Relaxed structures from a DFT study of AsH2(tBu) adsorbed on α-cristobalite SiO2(101) with 4.9 single silanols per nm²

They can include metastable forms and reference structures, such as a clean host or a free molecule. Learned potentials proposed many of the starting structures, and made any amorphous part.

A slab (AsC4H27O64Si32), relaxed in r2SCAN+rVV10 with the first 40 atoms held:
128
Lattice="12.8567 0 0 -2.0524 12.6918 0 0 0 29" pbc="T T F"
H 7.08 2.814 5
H 3.353 5.987 5
H -0.375 9.16 5
H 8.755 12.333 5
H 1.73 0.184 5.474
H 10.859 3.357 5.474
H 7.132 6.53 5.474
H 3.405 9.703 5.474
O 5.86 1.102 6.332
O 2.133 4.275 6.332
O 11.262 7.448 6.332
O 7.535 10.621 6.332
Si 6.589 2.542 6.355
Si 2.862 5.715 6.355
Si -0.866 8.888 6.355
Si 8.264 12.061 6.355
Si 2.254 0.294 6.843
O 9.267 0.518 6.773
Si 11.383 3.467 6.843
O 5.539 3.691 6.773
Si 7.656 6.64 6.843
O 1.812 6.864 6.773
Si 3.929 9.813 6.843
O 10.941 10.037 6.773
O 0 2.816 6.898
O 9.129 5.989 6.898
O 5.402 9.162 6.898
O 1.675 12.335 6.898
Si 5.232 0.017 7.345
O 2.383 1.84 7.29
Si 1.505 3.19 7.345
O 11.512 5.013 7.29
Si 10.634 6.363 7.345
O 7.785 8.186 7.29
Si 6.907 9.536 7.345
O 4.058 11.358 7.29
O 7.806 2.577 7.414
O 4.078 5.75 7.414
O 0.351 8.923 7.414
O 9.48 12.096 7.414
Si 9.108 1.72 7.85
O 10.407 2.677 7.863
Si 5.378 4.891 7.853
O 6.679 5.848 7.863
Si 1.65 8.064 7.853
O 2.952 9.02 7.864
Si 10.781 11.238 7.852
O -0.775 12.195 7.864
O 5.25 0.663 8.82
O 1.525 3.839 8.821
O 10.65 7.01 8.822
O 6.895 10.173 8.83
O 8.939 1.141 9.348
O 5.195 4.298 9.345
O 1.452 7.487 9.348
O 10.597 10.66 9.35
O 0.057 2.194 10.24
O 9.158 5.387 10.244
O 1.731 11.702 10.241
Si 4.567 0.427 10.257
Si 0.847 3.609 10.26
Si 9.967 6.789 10.262
O 5.452 8.558 10.316
Si 6.24 9.972 10.291
O 3.548 1.641 10.577
O -0.168 4.82 10.588
O 8.969 8.011 10.594
O 5.246 11.199 10.631
Si 9.403 1.391 10.88
Si 5.659 4.53 10.881
Si 1.93 7.7 10.883
Si 11.073 10.884 10.882
O 3.392 7.072 11.124
O -0.316 10.274 11.144
O 10.866 0.777 11.177
O 9.529 2.964 11.216
O 7.129 3.921 11.154
O 5.777 6.1 11.219
O 2.058 9.268 11.243
O -1.666 12.455 11.234
O 5.718 0.459 11.39
Si 12.421 1.142 11.377
O 2.003 3.625 11.392
Si 8.673 4.323 11.373
O 11.126 6.794 11.393
Si 4.932 7.466 11.404
O 7.428 10.003 11.391
Si 1.234 10.648 11.376
Si 3.327 2.758 11.731
Si -0.404 5.937 11.74
Si 8.74 9.13 11.746
O 8.332 0.646 11.831
O 4.6 3.749 11.827
O 0.865 6.933 11.833
O 10.018 10.117 11.838
Si 5.01 12.334 11.77
O -0.171 1.804 12.845
O 8.914 4.979 12.847
O 1.471 11.32 12.842
O 5.095 8.047 12.906
H 0.753 1.793 13.139
O 2.969 2.024 13.144
H 9.826 4.944 13.168
O -0.759 5.208 13.155
H 5.992 8.203 13.226
O 8.4 8.418 13.17
H 2.359 11.226 13.211
O 4.689 11.696 13.223
H 3.381 1.172 13.319
H -0.331 4.367 13.344
H 8.771 7.546 13.338
H 5.454 11.436 13.766
H 8.883 11.865 13.816
H 10.286 1.934 13.934
H 8.581 1.766 14.392
As 7.698 11.712 14.747
C 9.596 1.879 14.779
H 9.644 2.835 15.311
H 12.11 0.935 15.368
C 9.978 0.749 15.732
H 8.459 10.845 15.729
C 11.415 0.922 16.209
H 7.981 0.585 16.592
H 11.512 1.875 16.742
H 11.712 0.125 16.892
C 9.017 0.707 16.917
H 9.083 1.645 17.477
H 7.207 12.584 17.604

A slab (AsC4H27O64Si32), relaxed in r2SCAN+rVV10 with the first 40 atoms held:
128
Lattice="12.8567 0 0 -2.0524 12.6918 0 0 0 29" pbc="T T F"
H 7.08 2.814 5
H 3.353 5.987 5
H -0.375 9.16 5
H 8.755 12.333 5
H 1.73 0.184 5.474
H 10.859 3.357 5.474
H 7.132 6.53 5.474
H 3.405 9.703 5.474
O 5.86 1.102 6.332
O 2.133 4.275 6.332
O 11.262 7.448 6.332
O 7.535 10.621 6.332
Si 6.589 2.542 6.355
Si 2.862 5.715 6.355
Si -0.866 8.888 6.355
Si 8.264 12.061 6.355
Si 2.254 0.294 6.843
O 9.267 0.518 6.773
Si 11.383 3.467 6.843
O 5.539 3.691 6.773
Si 7.656 6.64 6.843
O 1.812 6.864 6.773
Si 3.929 9.813 6.843
O 10.941 10.037 6.773
O 0 2.816 6.898
O 9.129 5.989 6.898
O 5.402 9.162 6.898
O 1.675 12.335 6.898
Si 5.232 0.017 7.345
O 2.383 1.84 7.29
Si 1.505 3.19 7.345
O 11.512 5.013 7.29
Si 10.634 6.363 7.345
O 7.785 8.186 7.29
Si 6.907 9.536 7.345
O 4.058 11.358 7.29
O 7.806 2.577 7.414
O 4.078 5.75 7.414
O 0.351 8.923 7.414
O 9.48 12.096 7.414
Si 9.107 1.72 7.852
O 10.408 2.677 7.864
Si 5.378 4.893 7.854
O 6.68 5.848 7.864
Si 1.65 8.064 7.853
O 2.952 9.02 7.863
Si 10.778 11.237 7.852
O -0.775 12.191 7.864
O 5.228 0.645 8.835
O 1.521 3.845 8.814
O 10.655 7.008 8.822
O 6.93 10.181 8.821
O 1.462 7.482 9.349
O 10.569 10.66 9.346
O 8.928 1.149 9.353
O 5.198 4.328 9.361
O 0.09 2.168 10.237
O 9.2 5.343 10.234
O 5.455 8.521 10.223
Si 4.579 0.429 10.296
Si 0.851 3.598 10.253
Si 9.979 6.765 10.26
Si 6.245 9.935 10.255
O 1.737 11.708 10.312
O 3.583 1.652 10.644
O -0.183 4.795 10.584
O 8.956 7.969 10.591
O 5.226 11.142 10.585
Si 9.403 1.357 10.888
Si 5.666 4.55 10.897
Si 1.926 7.699 10.887
Si 11.052 10.863 10.88
O 10.879 0.766 11.145
O 3.4 7.094 11.144
O -0.341 10.23 11.101
O 7.136 3.943 11.164
O 9.5 2.923 11.274
O 5.783 6.117 11.27
O 2.042 9.264 11.253
O -1.671 12.427 11.252
O 5.763 0.448 11.404
Si 12.432 1.127 11.378
O 2.018 3.65 11.367
Si 8.688 4.311 11.382
O 11.135 6.786 11.392
Si 4.942 7.491 11.372
O 7.399 9.95 11.389
Si 1.192 10.631 11.403
Si -0.402 5.916 11.736
Si 8.724 9.09 11.74
Si 5.025 12.259 11.743
O 8.358 0.552 11.822
Si 3.329 2.793 11.77
O 0.873 6.905 11.828
O 9.992 10.088 11.83
O 4.617 3.773 11.854
O -0.178 1.809 12.837
O 8.939 5.009 12.838
O 5.17 8.196 12.827
O 1.315 11.239 12.899
H 9.858 4.988 13.145
O -0.76 5.186 13.149
H 0.731 1.766 13.168
O 2.915 2.159 13.201
H 6.078 8.16 13.162
O 8.373 8.36 13.154
H 2.196 11.416 13.248
O 4.726 11.533 13.169
H -0.366 4.322 13.316
H 8.75 7.486 13.307
H 4.972 10.604 13.251
H 6.835 2.258 13.484
H 3.533 1.613 13.72
C 7.369 2.193 14.436
H 8.148 2.962 14.424
H 7.857 1.218 14.491
H 5.174 3.849 14.544
As 5.022 1.021 15.505
C 5.735 3.778 15.479
H 6.486 4.576 15.474
C 6.435 2.428 15.618
H 3.813 12.54 15.949
H 5.05 3.968 16.308
H 4.419 1.243 16.878
C 7.197 2.348 16.933
H 7.698 1.385 17.048
H 7.965 3.13 16.959
H 6.539 2.497 17.791

A slab (AsC4H27O64Si32), relaxed in r2SCAN+rVV10 with the first 40 atoms held:
128
Lattice="12.8567 0 0 -2.0524 12.6918 0 0 0 29" pbc="T T F"
H 7.08 2.814 5
H 3.353 5.987 5
H -0.375 9.16 5
H 8.755 12.333 5
H 1.73 0.184 5.474
H 10.859 3.357 5.474
H 7.132 6.53 5.474
H 3.405 9.703 5.474
O 5.86 1.102 6.332
O 2.133 4.275 6.332
O 11.262 7.448 6.332
O 7.535 10.621 6.332
Si 6.589 2.542 6.355
Si 2.862 5.715 6.355
Si -0.866 8.888 6.355
Si 8.264 12.061 6.355
Si 2.254 0.294 6.843
O 9.267 0.518 6.773
Si 11.383 3.467 6.843
O 5.539 3.691 6.773
Si 7.656 6.64 6.843
O 1.812 6.864 6.773
Si 3.929 9.813 6.843
O 10.941 10.037 6.773
O 0 2.816 6.898
O 9.129 5.989 6.898
O 5.402 9.162 6.898
O 1.675 12.335 6.898
Si 5.232 0.017 7.345
O 2.383 1.84 7.29
Si 1.505 3.19 7.345
O 11.512 5.013 7.29
Si 10.634 6.363 7.345
O 7.785 8.186 7.29
Si 6.907 9.536 7.345
O 4.058 11.358 7.29
O 7.806 2.577 7.414
O 4.078 5.75 7.414
O 0.351 8.923 7.414
O 9.48 12.096 7.414
Si 9.1 1.718 7.849
O 10.409 2.667 7.867
Si 5.38 4.893 7.852
O 6.681 5.85 7.862
Si 1.65 8.065 7.855
O 2.953 9.019 7.863
Si 10.779 11.239 7.854
O -0.773 12.191 7.864
O 5.244 0.647 8.83
O 1.543 3.805 8.836
O 10.669 7 8.825
O 6.943 10.178 8.822
O 8.843 1.148 9.337
O 5.206 4.328 9.354
O 1.457 7.498 9.357
O 10.576 10.687 9.361
O 9.262 5.279 10.221
O 5.467 8.498 10.198
Si 4.594 0.404 10.283
O 0.115 2.134 10.274
Si 0.902 3.551 10.292
Si 10.012 6.714 10.264
Si 6.261 9.908 10.253
O 1.753 11.678 10.27
O 3.586 1.613 10.635
O -0.123 4.759 10.613
O 8.965 7.896 10.607
O 5.245 11.109 10.599
Si 9.37 1.309 10.856
Si 5.689 4.543 10.886
Si 1.932 7.696 10.895
Si 11.043 10.864 10.902
O 10.842 0.663 10.969
O 7.162 3.932 11.13
O 3.409 7.091 11.124
O -0.337 10.258 11.121
O 9.513 2.862 11.281
O 5.805 6.111 11.267
O 2.035 9.258 11.291
O 5.771 0.409 11.393
Si 12.347 1.106 11.356
O 2.052 3.565 11.425
Si 8.716 4.264 11.37
O 11.169 6.744 11.393
Si 4.954 7.477 11.355
O 7.416 9.892 11.387
Si 1.204 10.639 11.392
O -1.723 12.413 11.356
Si 8.737 9.03 11.739
O 8.359 0.517 11.842
Si 3.401 2.74 11.795
O 4.638 3.777 11.835
Si -0.365 5.881 11.755
O 0.894 6.893 11.842
O 10.002 10.033 11.826
Si 5.023 12.223 11.756
O 12.436 1.876 12.787
O 8.957 4.969 12.823
O 5.172 8.199 12.805
O 1.357 11.317 12.865
H 9.867 4.933 13.152
O -0.712 5.152 13.169
H 6.066 8.134 13.165
O 8.414 8.313 13.169
H 4.956 10.56 13.249
H 2.255 11.399 13.21
O 4.702 11.488 13.171
H 2.924 1.179 13.314
O 3.301 2.062 13.258
H -0.34 4.271 13.3
H 8.724 7.406 13.28
H 11.965 1.413 13.505
H 7.991 11.244 13.795
H 10.541 10.006 14.385
As 8.596 12.354 14.625
H -1.413 11.471 14.798
C 10.819 10.67 15.205
H 7.341 12.552 15.448
H 8.406 9.419 15.62
H -1.422 10.098 15.907
C 9.59 11.213 15.93
C 8.721 10.07 16.438
H 12.684 0.262 16.733
H 7.831 10.438 16.95
C 10.009 12.126 17.079
H 9.292 9.464 17.151
H 9.144 12.542 17.601
H 10.594 11.555 17.807

A slab (AsC4H27O64Si32), relaxed in r2SCAN+rVV10 with the first 40 atoms held:
128
Lattice="12.8567 0 0 -2.0524 12.6918 0 0 0 29" pbc="T T F"
H 7.08 2.814 5
H 3.353 5.987 5
H -0.375 9.16 5
H 8.755 12.333 5
H 1.73 0.184 5.474
H 10.859 3.357 5.474
H 7.132 6.53 5.474
H 3.405 9.703 5.474
O 5.86 1.102 6.332
O 2.133 4.275 6.332
O 11.262 7.448 6.332
O 7.535 10.621 6.332
Si 6.589 2.542 6.355
Si 2.862 5.715 6.355
Si -0.866 8.888 6.355
Si 8.264 12.061 6.355
Si 2.254 0.294 6.843
O 9.267 0.518 6.773
Si 11.383 3.467 6.843
O 5.539 3.691 6.773
Si 7.656 6.64 6.843
O 1.812 6.864 6.773
Si 3.929 9.813 6.843
O 10.941 10.037 6.773
O 0 2.816 6.898
O 9.129 5.989 6.898
O 5.402 9.162 6.898
O 1.675 12.335 6.898
Si 5.232 0.017 7.345
O 2.383 1.84 7.29
Si 1.505 3.19 7.345
O 11.512 5.013 7.29
Si 10.634 6.363 7.345
O 7.785 8.186 7.29
Si 6.907 9.536 7.345
O 4.058 11.358 7.29
O 7.806 2.577 7.414
O 4.078 5.75 7.414
O 0.351 8.923 7.414
O 9.48 12.096 7.414
Si 5.372 4.891 7.849
Si 9.105 1.721 7.854
O 10.409 2.673 7.865
O 6.681 5.84 7.867
Si 1.653 8.066 7.852
O 2.954 9.022 7.862
Si 10.779 11.238 7.855
O -0.774 12.192 7.863
O 5.268 0.656 8.824
O 1.518 3.82 8.83
O 10.672 6.977 8.836
O 6.941 10.173 8.825
O 5.114 4.321 9.337
O 8.905 1.168 9.36
O 1.478 7.502 9.354
O 10.584 10.672 9.357
O 5.535 8.449 10.22
O 1.739 11.668 10.199
Si 4.586 0.386 10.254
O 0.078 2.157 10.266
Si 0.866 3.575 10.282
O 9.242 5.307 10.274
Si 10.031 6.723 10.292
Si 6.284 9.885 10.264
O 3.569 1.587 10.598
O -0.142 4.783 10.634
O 9.007 7.932 10.613
O 5.235 11.065 10.607
Si 9.368 1.346 10.902
Si 5.64 4.48 10.857
Si 1.96 7.715 10.887
Si 11.059 10.868 10.895
O 7.112 3.834 10.967
O 10.844 0.742 11.129
O 3.433 7.104 11.129
O -0.32 10.263 11.123
O 5.783 6.033 11.283
O 2.075 9.282 11.27
O -1.693 12.43 11.293
O 5.739 0.369 11.39
Si 12.387 1.121 11.393
O 9.457 2.895 11.359
O 2.042 3.578 11.393
Si 8.617 4.279 11.356
O 11.181 6.736 11.425
Si 4.988 7.435 11.37
O 7.441 9.916 11.393
Si 1.224 10.648 11.356
Si 5.009 12.199 11.74
O 8.324 0.513 11.82
Si 3.347 2.7 11.755
O 4.63 3.685 11.841
Si -0.327 5.909 11.794
O 0.91 6.947 11.834
Si 8.764 9.053 11.755
O 10.022 10.066 11.843
O 8.701 5.051 12.787
O 5.227 8.143 12.822
O 1.437 11.373 12.805
O 12.549 1.805 12.863
H 3.28 1.036 13.247
H 0.592 1.875 13.206
O 3.025 1.964 13.17
H 6.136 8.105 13.153
O 8.417 8.322 13.169
H 2.328 11.304 13.174
O 4.696 11.483 13.172
H 12.092 4.326 13.301
O -0.431 5.226 13.255
H 8.784 7.439 13.297
H 4.997 10.572 13.275
H 8.24 4.58 13.507
H 6.426 1.625 13.924
H 9.15 0.576 14.223
H 9.962 2.116 14.532
As 7.056 2.776 14.676
C 9.456 1.27 15.006
H 10.19 0.761 15.639
H 5.9 2.901 15.646
H 5.145 12.526 15.661
C 8.269 1.714 15.858
C 7.551 0.506 16.445
H 9.245 3.535 16.558
C 8.733 2.659 16.963
H 6.696 0.803 17.055
H 6.189 12.637 17.086
H 9.437 2.138 17.618
H 7.898 3.004 17.578
